Relaxed structures from a DFT study of these cases:
- an O vacancy with added Cl near the interface of amorphous Al2O3 on amorphous InGaZnO4
- an O vacancy near the interface of amorphous Al2O3 on amorphous InGaZnO4

They can include metastable forms and reference structures, such as a clean host or a free molecule. Learned potentials proposed many of the starting structures, and made any amorphous part.

A periodic cell (Al52ClGa20In20O157Zn20, charge +3), relaxed in r2SCAN:
270
Lattice="11 0 0 0 11 0 0 0 25.6374" pbc="T T T"
Ga 8.305 3.715 0.221
O 7.528 9.48 0.233
O 0.282 9.932 0.266
In 2.552 3.924 0.512
O 5.637 7.139 0.637
Zn 6.976 0.273 0.75
Zn 3.537 0.49 0.661
O 9.05 5.306 0.904
In 9.388 9.135 1.009
Ga 5.716 5.255 1.066
In 3.557 7.495 1.124
O 5.814 3.217 1.152
In 10.991 6.156 1.169
O 1.397 7.738 1.161
O 2.997 2.148 1.592
O 8.992 2.695 1.632
Zn 10.897 2.923 1.612
O 3.874 5.257 1.583
O 3.325 9.786 1.625
O 0.357 1.001 1.761
Zn 1.43 9.659 1.894
O 0.928 4.445 2.154
O 5.844 0.339 2.417
O 8.697 10.687 2.42
O 9.48 7.601 2.478
Ga 5.693 2.166 2.583
Zn 8.386 5.833 2.674
O 6.422 5.561 2.839
Ga 10.271 0.357 3.08
O 4.178 7.599 3.151
Ga 2.646 1.972 3.369
Zn 8.74 2.925 3.54
O 0.269 9.753 3.512
In 4.208 9.829 3.534
Zn 4.412 4.764 3.586
O 0.788 6.731 3.633
O 4.376 2.659 3.806
O 6.977 2.349 3.923
O 9.521 4.654 3.852
Ga 0.961 4.863 4.001
Ga 10.516 8.036 3.961
O 2.786 0.321 4.11
In 7.279 10.921 4.116
Zn 2.598 7.184 4.223
In 6.033 7.212 4.251
O 1.517 3.002 4.383
O 6.003 9.299 4.378
O 9.978 1.503 4.505
O 2.771 5.288 4.627
O 7.968 6.957 5.05
Zn 1.5 10.197 5.038
O 2.854 8.844 5.139
Ga 5.589 2.478 5.399
O 8.72 10.051 5.425
O 5.152 4.352 5.458
In 9.178 5.385 5.731
Zn 0.228 2.809 5.795
O 10.551 8.059 5.79
O 6.453 0.88 5.869
O 0.301 4.949 5.898
O 5.057 6.969 6.103
In 3.042 4.008 6.276
In 9.729 0.484 6.464
In 8.584 8.298 6.64
O 4.17 2.217 6.697
Cl 7.43 4.006 6.85
O 0.832 10.789 6.78
Zn 0.386 6.643 6.898
In 3.858 8.364 6.922
Zn 2.706 0.944 7.187
O 9.9 2.461 7.195
O 1.625 2.716 7.244
Zn 5.507 5.495 7.194
O 4.099 10.395 7.381
O 9.379 6.399 7.59
O 1.761 7.756 7.663
In 6.295 10.861 7.652
O 6.975 8.844 7.805
Ga 0.842 9.375 7.997
O 4.061 4.524 8.146
O 8.43 0.302 8.156
In 8.21 2.37 8.632
Ga 4.435 2.666 8.608
O 6.147 1.898 8.7
O 10.155 9.083 8.71
In 0.264 3.096 8.857
Zn 8.384 5.569 9.107
O 6.211 5.947 9.086
O 4.249 8.264 9.061
O 3.339 1.154 9.178
Ga 3.891 10.182 9.31
O 1.979 9.774 9.436
O 9.3 3.878 9.596
Zn 2.3 7.599 9.625
O 10.946 1.181 9.665
In 6.357 8.134 9.666
O 5.708 10.38 9.823
In 9.424 10.855 10.022
O 1.679 3.899 10.111
Ga 4.772 5.241 10.145
Zn 1.665 0.558 10.174
Ga 10.032 7.895 10.205
O 8.321 7.149 10.302
O 4.579 3.386 10.417
O 0.54 6.913 10.391
Zn 6.133 1.218 10.586
O 8.113 1.42 10.635
O 3.299 6.354 10.698
Ga 2.937 3.019 11.247
O 9.841 9.354 11.378
In 1.25 5.359 11.656
O 2.231 1.421 11.753
In 9.168 2.759 11.826
O 3.452 9.331 11.783
O 5.532 5.888 11.859
Ga 4.304 7.472 11.919
Zn 7.58 6.309 12.027
O 5.968 8.451 11.964
O 5.244 1.195 12.252
O 10.876 3.759 12.299
O 8.186 4.555 12.418
Zn 5.051 10.294 12.422
O 2.877 4.265 12.582
O 10.175 1.054 12.807
Ga 0.999 1.221 13.083
Ga 9.862 8.936 13.181
O 8.366 7.739 13.273
Ga 2.359 9.085 13.295
Zn 4.444 4.942 13.375
O 0.614 8.262 13.43
O 3.354 7.314 13.461
Ga 5.973 2.031 13.673
O 7.841 2.186 13.731
O 0.622 5.627 13.669
Ga 6.756 8.439 13.803
O 1.606 10.716 13.9
O 5.933 3.85 13.954
Al 0.086 4.022 14.127
Al 7.793 4.072 14.085
O 6.301 10.191 14.066
O 1.034 2.533 14.317
Al 0.693 7.002 14.688
O 9.544 9.919 14.676
In 9.338 1.037 14.819
O 9.454 3.815 14.87
O 7.502 5.589 15.048
O 3.208 9.222 15.059
O 5.779 7.609 15.231
O 4.187 5.687 15.319
Al 3.727 7.504 15.302
O 5.364 1.463 15.357
Al 2.038 10.418 15.641
O 2.053 6.787 15.732
O 10.269 7.239 15.674
Al 6.213 10.933 15.672
O 3.114 3.404 15.827
Al 5.869 5.705 15.847
Al 1.459 2.526 16.078
O 0.707 4.276 16.058
Al 2.512 5.056 16.068
Al 8.693 6.495 16.054
O 7.846 0.329 16.229
Al 9.889 8.975 16.182
O 2.291 0.997 16.29
Al 4.636 2.76 16.404
O 8.221 8.234 16.375
O 0.566 9.643 16.356
O 10.574 1.882 16.451
Al 9.835 3.571 16.683
O 5.792 4.095 16.752
O 5.578 9.754 16.802
Al 6.554 8.22 16.95
O 8.962 5.154 17.216
O 8.112 2.816 17.257
O 4.011 7.666 17.293
O 6.669 6.385 17.391
Al 7.306 4.33 17.634
O 2.792 10.166 17.681
Al 7.92 1.159 17.788
O 2.544 5.218 17.846
O 4.335 1.933 17.915
Al 4.247 9.308 17.862
O 1.574 2.577 18.048
Al 2.68 1.057 18.131
Al 1.059 9.59 18.062
Al 2.775 6.883 18.321
O 10.36 3.515 18.497
O 10.189 9.09 18.456
Al 10.924 1.783 18.644
Al 1.199 4.294 18.639
O 1.401 7.95 18.569
O 6.513 0.539 18.662
O 9.361 0.805 18.742
O 6.779 8.504 18.73
O 0.909 0.198 18.82
O 0.152 5.739 18.933
Al 9.471 5.036 19.224
Al 7.225 6.788 19.163
Al 10.721 7.444 19.238
O 7.493 4.749 19.346
O 8.978 6.84 19.345
Al 5.14 1.526 19.466
O 4.584 9.351 19.649
Al 9.499 10.283 19.626
Al 6.412 9.975 19.805
O 3.365 0.905 19.88
O 3.491 6.744 19.938
O 1.91 4.229 20.337
O 0.467 1.909 20.443
O 5.974 6.399 20.37
O 5.984 2.818 20.455
O 8.027 10.172 20.519
Al 1.004 0.19 20.705
Al 6.161 4.63 20.795
Al 4.866 7.773 20.759
O 2.117 9.765 20.85
O 5.588 0.362 20.889
Al 3.797 10.505 20.947
O 9.77 4.696 20.956
Al 2.974 5.472 21.033
O 0.134 7.476 20.987
O 10.494 10.302 21.044
Al 1.324 2.989 21.479
O 6.217 8.792 21.482
O 4.385 4.585 21.65
Al 6.579 1.668 21.816
Al 0.053 5.75 21.834
Al 1.71 8.203 21.783
O 3.625 8.206 22.031
O 1.817 6.298 22.103
Al 7.617 9.618 22.15
O 8.252 2.312 22.216
O 7.196 4.842 22.305
Al 8.851 4.131 22.377
O 1.003 0.468 22.517
O 2.707 2.448 22.51
O 0.482 3.998 22.63
O 3.887 10.926 22.768
Al 4.139 3.385 22.935
Al 10.627 10.229 22.857
O 7.018 0.107 23.038
O 9.086 9.063 22.989
O 5.599 2.396 23.14
O 9.811 5.944 23.109
Al 2.475 0.84 23.302
O 0.804 8.866 23.276
O 5.038 6.417 23.62
Al 6.602 5.753 23.711
Al 4.149 7.885 23.661
Al 8.663 1.643 23.83
Al 9.286 7.455 23.788
Al 5.366 10.815 23.766
O 9.317 3.505 24.145
O 9.995 0.501 24.173
O 7.585 7.163 24.223
Al 0.096 3.957 24.32
O 5.346 9.109 24.267
O 4.06 3.517 24.705
O 2.83 7.994 24.795
O 2.13 0.529 24.96
Al 5.695 2.62 25.023
Al 1.056 8.41 25.025
O 6.704 4.602 25.096
O 7.503 1.945 25.168
O 1.04 5.154 25.203
O 10.294 7.685 25.233
Al 6.535 8.205 25.219
O 5.197 0.797 25.256
O 0.541 2.587 25.345
Al 0.43 0.76 25.504

A periodic cell (Al52ClGa20In20O157Zn20, charge +3), relaxed in r2SCAN:
270
Lattice="11 0 0 0 11 0 0 0 25.6374" pbc="T T T"
O 7.503 9.482 0.233
O 0.257 9.875 0.21
Ga 8.29 3.677 0.302
In 2.493 3.889 0.467
Zn 6.977 0.29 0.743
Zn 3.516 0.578 0.697
O 5.649 7.179 0.686
Ga 5.747 5.277 0.972
In 9.367 9.042 0.971
O 8.923 5.268 1.075
In 10.906 6.1 1.128
In 3.516 7.455 1.107
O 1.358 7.686 1.144
O 5.838 3.209 1.155
O 3.855 5.277 1.382
O 9.057 2.594 1.629
Zn 10.975 2.848 1.645
O 0.381 0.915 1.696
O 3.001 2.191 1.688
O 3.309 9.889 1.69
Zn 1.42 9.608 1.817
O 0.906 4.462 2.133
O 8.746 10.512 2.418
O 6.005 0.454 2.526
O 9.6 7.517 2.467
Ga 5.879 2.306 2.7
O 6.317 5.454 2.802
Zn 8.454 5.767 2.929
Ga 10.332 0.214 3.002
O 4.126 7.612 3.121
Zn 4.315 4.74 3.247
Ga 2.788 2.078 3.491
Zn 8.971 2.864 3.538
O 0.397 9.687 3.517
In 4.101 9.803 3.586
O 0.968 6.689 3.793
O 4.523 2.849 3.878
Ga 10.644 7.948 3.933
O 7.11 2.824 3.961
Ga 0.942 4.815 4.024
O 9.734 4.606 4.098
In 5.988 7.092 4.105
In 7.292 10.709 4.064
O 1.41 2.949 4.305
O 2.904 0.459 4.428
O 10.007 1.356 4.374
Zn 2.759 7.086 4.489
O 2.998 5.151 4.56
O 5.853 9.217 4.565
O 7.91 6.696 4.896
Zn 1.485 10.081 5.157
O 2.975 8.856 5.255
O 8.638 9.887 5.388
Ga 6.029 2.676 5.531
O 6.756 0.953 5.746
O 10.495 8.009 5.736
Zn 0.186 2.848 5.872
In 8.62 4.813 5.887
O 4.989 6.703 5.921
O 0.806 4.816 6.049
In 9.599 0.49 6.251
Zn 3.143 1.048 6.378
In 2.824 4.141 6.399
O 4.395 2.568 6.519
O 6.73 4.152 6.458
In 8.544 8.071 6.502
O 9.357 2.768 6.575
In 4.694 8.62 6.581
Zn 0.261 6.511 6.725
O 0.526 10.661 6.703
O 1.709 2.329 7.038
O 4.386 10.678 7.077
Zn 5.596 5.497 7.316
O 9.373 6.093 7.399
O 6.833 8.835 7.521
In 6.545 0.001 7.585
O 1.42 7.65 7.714
Ga 0.682 9.331 7.978
O 8.62 0.42 8.1
O 3.979 4.552 8.116
In 8.348 2.531 8.479
Ga 4.543 2.735 8.514
O 6.261 1.942 8.558
O 4.286 8.516 8.683
O 9.991 9.009 8.721
Ga 3.909 10.469 8.902
In 1.051 2.347 9.033
O 3.399 1.313 9.129
Zn 9.886 5.171 9.095
O 5.642 6.361 9.07
Zn 2.614 7.611 9.164
O 2.13 9.719 9.186
O 10.153 3.265 9.32
Cl 7.583 4.616 9.546
In 6.266 8.337 9.612
O 5.723 10.487 9.656
O 0.366 0.576 9.808
In 9.479 10.849 10.015
O 1.966 3.823 10.087
Ga 4.58 5.287 10.156
Ga 9.779 7.857 10.202
O 10.825 6.355 10.317
O 4.727 3.43 10.359
O 7.996 7.462 10.35
Zn 6.198 1.297 10.5
O 8.181 1.439 10.546
O 3.109 6.512 10.636
Zn 1.892 10.815 10.758
Ga 3.159 2.907 11.269
O 9.944 9.325 11.372
In 1.209 5.196 11.559
O 2.206 1.421 11.762
O 3.09 9.641 11.817
In 9.127 2.737 11.857
O 5.391 5.927 11.867
Zn 7.517 6.284 11.871
Ga 4.192 7.423 11.933
O 5.645 8.607 11.964
O 5.207 1.296 12.157
O 10.885 3.655 12.291
O 8.216 4.604 12.445
Zn 4.832 10.421 12.418
O 2.944 4.242 12.512
O 10.135 1.051 12.818
Ga 0.95 1.293 13.094
O 8.196 7.806 13.202
Ga 9.748 8.916 13.153
Zn 4.426 4.921 13.42
O 0.511 8.257 13.437
Ga 2.202 9.136 13.387
O 3.244 7.449 13.452
Ga 5.95 2.043 13.648
O 0.651 5.591 13.599
O 7.814 2.194 13.705
Ga 6.594 8.51 13.727
O 5.926 3.858 13.944
O 6.167 10.271 14.036
O 1.459 10.771 13.982
Al 0.049 4.025 14.105
Al 7.766 4.112 14.083
O 1.024 2.574 14.341
Al 0.634 6.956 14.636
O 9.464 9.924 14.638
In 9.303 1.038 14.825
O 9.422 3.832 14.863
O 7.449 5.615 15.055
O 3.117 9.272 15.103
O 5.718 7.667 15.219
O 5.308 1.51 15.337
O 4.139 5.738 15.287
Al 3.658 7.555 15.316
O 10.198 7.221 15.603
O 1.988 6.807 15.706
Al 1.953 10.461 15.705
Al 6.139 10.971 15.663
O 3.072 3.446 15.837
Al 5.82 5.756 15.849
Al 1.418 2.558 16.097
O 0.654 4.307 16.074
Al 2.454 5.089 16.069
Al 8.63 6.509 16.068
Al 9.844 8.966 16.097
O 7.783 0.345 16.212
O 2.262 1.038 16.319
O 10.532 1.896 16.447
Al 4.588 2.792 16.411
O 8.203 8.256 16.404
O 0.472 9.669 16.396
Al 9.798 3.586 16.679
O 5.735 4.139 16.749
O 5.519 9.787 16.802
Al 6.525 8.27 16.945
O 8.062 2.821 17.238
O 8.911 5.162 17.215
O 3.948 7.687 17.288
O 6.627 6.435 17.377
Al 7.26 4.331 17.622
O 2.719 10.181 17.691
Al 7.879 1.164 17.78
O 2.499 5.245 17.845
O 4.299 1.959 17.924
Al 4.185 9.331 17.859
O 1.527 2.603 18.066
Al 0.979 9.597 18.105
Al 2.634 1.082 18.152
Al 2.731 6.901 18.338
O 10.306 3.524 18.497
Al 1.152 4.32 18.639
O 1.359 7.956 18.582
O 10.169 9.102 18.56
O 6.474 0.552 18.661
O 9.315 0.82 18.745
Al 10.878 1.801 18.666
O 6.74 8.533 18.73
O 0.866 0.223 18.841
O 0.1 5.754 18.926
Al 9.422 5.046 19.218
Al 7.179 6.811 19.155
O 7.44 4.755 19.329
Al 10.672 7.455 19.266
O 8.927 6.844 19.354
Al 5.109 1.538 19.472
O 4.538 9.363 19.645
Al 9.456 10.311 19.659
Al 6.371 9.993 19.806
O 3.33 0.919 19.888
O 3.451 6.752 19.948
O 1.872 4.248 20.339
O 5.933 6.408 20.363
O 0.426 1.921 20.463
O 5.962 2.82 20.465
O 7.979 10.202 20.535
Al 0.963 0.202 20.728
Al 6.133 4.636 20.782
Al 4.829 7.784 20.753
O 5.551 0.369 20.89
O 9.738 4.693 20.942
O 2.075 9.772 20.857
Al 2.947 5.478 21.048
O 0.097 7.467 21.006
Al 3.76 10.513 20.951
O 10.444 10.342 21.079
Al 1.3 3 21.476
O 6.18 8.796 21.48
O 4.36 4.586 21.657
Al 6.564 1.666 21.822
Al 0.027 5.745 21.823
Al 1.676 8.194 21.778
O 3.591 8.211 22.032
O 1.79 6.288 22.125
O 8.233 2.328 22.238
Al 7.574 9.625 22.155
O 7.167 4.851 22.289
Al 8.832 4.159 22.387
O 0.983 0.463 22.545
O 2.678 2.453 22.509
O 0.431 3.987 22.623
O 3.865 10.933 22.773
Al 4.124 3.373 22.933
Al 10.597 10.225 22.871
O 6.983 0.11 23.043
O 9.047 9.063 22.993
O 9.746 5.92 23.079
O 5.58 2.382 23.151
Al 2.459 0.846 23.312
O 0.765 8.843 23.269
Al 6.567 5.755 23.689
O 5.003 6.421 23.666
Al 9.242 7.442 23.749
Al 4.124 7.893 23.657
Al 8.659 1.669 23.847
Al 5.337 10.825 23.778
O 9.975 0.506 24.183
O 9.298 3.505 24.19
O 7.55 7.162 24.213
Al 0.073 3.916 24.313
O 5.32 9.115 24.264
O 4.029 3.465 24.708
O 2.812 8.015 24.802
O 2.139 0.517 24.974
Al 5.684 2.61 25.034
Al 1.023 8.36 25.002
O 6.691 4.587 25.059
O 7.492 1.939 25.184
O 0.979 5.147 25.172
O 10.253 7.622 25.202
Al 6.507 8.212 25.21
O 5.191 0.786 25.29
O 0.582 2.567 25.334
Al 0.422 0.719 25.474

A periodic cell (Al52ClGa20In20O157Zn20, charge +3), relaxed in r2SCAN:
270
Lattice="11 0 0 0 11 0 0 0 25.6374" pbc="T T T"
Ga 8.285 3.735 0.234
O 7.569 9.477 0.211
O 0.264 9.915 0.228
In 2.574 3.952 0.473
O 5.684 7.188 0.629
Zn 6.924 0.233 0.686
Zn 3.536 0.534 0.656
O 8.984 5.31 1.009
In 9.403 9.086 1.039
Ga 5.674 5.297 1.052
In 10.96 6.142 1.133
In 3.559 7.517 1.069
O 1.38 7.721 1.129
O 5.838 3.235 1.163
O 3.827 5.391 1.311
O 3.083 2.204 1.625
O 9.085 2.738 1.605
Zn -0.001 2.893 1.616
O 3.306 9.815 1.582
O 0.374 0.971 1.72
Zn 1.433 9.64 1.843
O 0.917 4.479 2.164
O 5.777 0.274 2.34
O 8.748 10.623 2.426
Ga 5.758 2.108 2.546
O 9.611 7.524 2.518
O 6.397 5.601 2.834
Zn 8.423 5.807 2.832
Ga 10.324 0.314 3.059
O 4.281 7.715 3.079
Ga 2.839 2.041 3.417
Zn 8.814 2.888 3.505
O 0.332 9.729 3.48
In 4.223 9.909 3.469
O 1.026 6.726 3.732
O 7.14 2.057 3.784
O 4.593 2.696 3.89
Zn 5.006 4.702 3.949
Ga 1.308 4.878 3.951
Ga 10.684 7.977 3.973
In 7.343 10.899 4.107
O 2.875 0.393 4.171
O 9.332 4.597 4.166
Zn 2.861 7.116 4.253
In 6.008 7.372 4.261
O 1.629 3.013 4.354
O 10.076 1.487 4.465
O 3.203 5.187 4.519
O 5.944 9.431 4.512
O 7.861 6.981 5.049
O 2.852 8.868 5.048
Zn 1.522 10.253 5.002
O 6.282 4.226 5.439
O 8.734 10.022 5.439
Ga 5.788 2.429 5.462
Zn 0.093 2.93 5.647
In 8.229 5.069 5.839
O 10.585 8.086 5.783
O 0.82 4.869 5.875
O 6.685 0.924 5.967
O 4.897 6.93 6.058
In 2.783 3.99 6.288
In 9.714 0.518 6.432
O 4.219 2.349 6.58
In 8.634 8.245 6.638
Zn 0.279 6.505 6.689
O 0.74 10.721 6.712
In 3.729 8.424 6.868
O 9.691 2.583 7.048
Zn 2.769 0.958 7.066
O 1.494 2.469 7.12
O 9.38 6.172 7.348
O 4.107 10.467 7.287
Zn 5.15 5.833 7.558
O 1.687 7.685 7.592
In 6.327 10.797 7.638
O 6.979 8.773 7.816
Ga 0.747 9.289 7.891
O 3.845 4.498 8.007
Cl 7.096 4.471 8.084
O 8.451 0.267 8.154
Ga 4.452 2.728 8.519
In 8.199 2.328 8.615
O 6.1 1.808 8.665
O 10.075 8.979 8.655
In 0.315 2.975 8.782
O 4.095 8.361 8.974
O 3.312 1.207 9.138
Zn 8.963 5.502 9.152
Ga 3.816 10.256 9.208
O 1.897 9.768 9.335
O 5.681 6.253 9.388
Zn 2.256 7.577 9.547
O 10.918 1.086 9.566
O 9.508 3.713 9.658
In 6.242 8.217 9.706
O 5.641 10.362 9.799
In 9.384 10.821 10.008
O 1.683 3.834 10.062
Zn 1.614 0.487 10.153
O 8.351 7.005 10.248
Ga 10.007 7.877 10.204
O 4.572 3.419 10.345
O 0.475 6.825 10.309
Ga 4.643 5.263 10.514
Zn 6.098 1.209 10.555
O 8.083 1.407 10.622
O 3.156 6.433 10.831
Ga 2.933 2.924 11.154
O 9.804 9.329 11.359
In 1.254 5.317 11.616
O 2.195 1.359 11.719
In 9.185 2.757 11.791
O 3.391 9.363 11.84
Zn 7.548 6.285 11.993
Ga 4.219 7.532 12.02
O 5.905 8.473 11.967
O 5.429 5.921 12.121
O 5.22 1.221 12.231
O 10.875 3.776 12.306
O 8.131 4.522 12.384
Zn 4.981 10.332 12.444
O 2.933 4.206 12.469
O 10.164 1.058 12.786
Ga 0.983 1.236 13.083
O 8.312 7.739 13.233
Ga 9.818 8.916 13.167
Ga 2.298 9.118 13.341
O 0.57 8.26 13.415
Zn 4.353 4.873 13.511
O 3.255 7.355 13.541
Ga 5.969 2.015 13.673
O 7.832 2.18 13.733
O 0.729 5.606 13.673
Ga 6.71 8.441 13.79
O 1.548 10.735 13.944
O 5.911 3.822 13.992
Al 0.088 4.034 14.119
Al 7.773 4.068 14.07
O 6.265 10.199 14.06
O 1.043 2.554 14.307
O 9.508 9.918 14.649
Al 0.701 6.997 14.671
In 9.327 1.037 14.805
O 9.448 3.848 14.851
O 7.476 5.591 15.036
O 3.184 9.259 15.101
O 5.756 7.62 15.235
Al 3.684 7.533 15.349
O 5.338 1.46 15.357
O 4.149 5.71 15.353
O 10.244 7.234 15.615
Al 2.007 10.44 15.679
Al 6.193 10.936 15.672
O 3.095 3.426 15.819
Al 5.849 5.722 15.849
O 2.01 6.812 15.794
Al 8.678 6.489 16.031
Al 1.434 2.536 16.073
O 0.683 4.283 16.073
Al 2.473 5.07 16.093
Al 9.868 8.97 16.138
O 7.831 0.326 16.219
O 2.279 1.02 16.301
O 10.554 1.891 16.435
Al 4.616 2.769 16.399
O 8.213 8.229 16.371
O 0.525 9.653 16.369
Al 9.82 3.58 16.67
O 5.768 4.108 16.753
O 5.561 9.759 16.804
Al 6.544 8.229 16.948
O 8.093 2.822 17.236
O 8.943 5.162 17.206
O 3.99 7.678 17.302
O 6.649 6.397 17.389
Al 7.289 4.335 17.624
O 2.758 10.176 17.684
Al 7.905 1.165 17.773
O 4.314 1.95 17.915
O 2.53 5.219 17.865
Al 4.221 9.325 17.856
Al 2.659 1.074 18.136
O 1.55 2.588 18.053
Al 1.022 9.594 18.078
Al 2.751 6.89 18.325
O 10.333 3.521 18.492
O 10.178 9.094 18.49
O 6.496 0.55 18.649
Al 10.901 1.793 18.646
Al 1.175 4.301 18.641
O 1.384 7.958 18.581
O 9.34 0.816 18.736
O 6.772 8.514 18.727
O 0.886 0.21 18.823
O 0.13 5.748 18.919
Al 9.452 5.041 19.215
Al 7.211 6.796 19.157
Al 10.7 7.45 19.244
O 7.479 4.754 19.335
O 8.96 6.843 19.35
Al 5.127 1.535 19.459
O 4.569 9.363 19.638
Al 9.482 10.298 19.628
Al 6.397 9.988 19.794
O 3.351 0.913 19.877
O 3.479 6.751 19.937
O 1.888 4.243 20.34
O 0.447 1.918 20.444
O 5.981 2.825 20.443
O 5.961 6.406 20.363
O 8.009 10.192 20.513
Al 0.985 0.199 20.706
Al 4.855 7.783 20.745
Al 6.156 4.636 20.783
O 2.097 9.771 20.84
O 5.579 0.372 20.881
O 9.764 4.701 20.944
Al 3.78 10.509 20.938
Al 2.966 5.477 21.033
O 0.122 7.471 20.987
O 10.473 10.32 21.048
Al 1.311 2.994 21.473
O 6.205 8.802 21.47
O 4.38 4.589 21.644
Al 6.591 1.677 21.798
Al 0.05 5.75 21.826
Al 1.695 8.206 21.775
O 3.616 8.226 22.014
O 1.812 6.302 22.105
Al 7.604 9.629 22.139
O 8.257 2.334 22.218
O 7.184 4.853 22.294
Al 8.848 4.159 22.38
O 0.996 0.468 22.518
O 2.698 2.448 22.491
O 0.462 3.996 22.624
O 3.875 10.934 22.753
Al 4.143 3.367 22.91
Al 10.609 10.236 22.853
O 7.022 0.125 23.024
O 9.071 9.073 22.977
O 5.61 2.394 23.121
O 9.788 5.946 23.084
Al 2.468 0.847 23.298
O 0.773 8.859 23.259
O 5.024 6.445 23.616
Al 4.15 7.925 23.644
Al 6.584 5.761 23.698
Al 5.361 10.845 23.736
Al 8.657 1.659 23.831
Al 9.276 7.463 23.759
O 9.988 0.516 24.161
O 9.307 3.525 24.163
O 7.579 7.165 24.187
O 5.364 9.137 24.242
Al 0.091 3.929 24.314
O 4.058 3.482 24.675
O 2.821 8.05 24.76
O 2.134 0.528 24.955
Al 5.702 2.645 25.015
Al 1.042 8.405 25.005
O 6.684 4.606 25.079
O 5.197 0.815 25.23
O 7.505 1.957 25.18
O 0.999 5.145 25.19
O 10.268 7.664 25.221
Al 6.556 8.226 25.187
O 0.57 2.573 25.328
Al 0.426 0.742 25.48
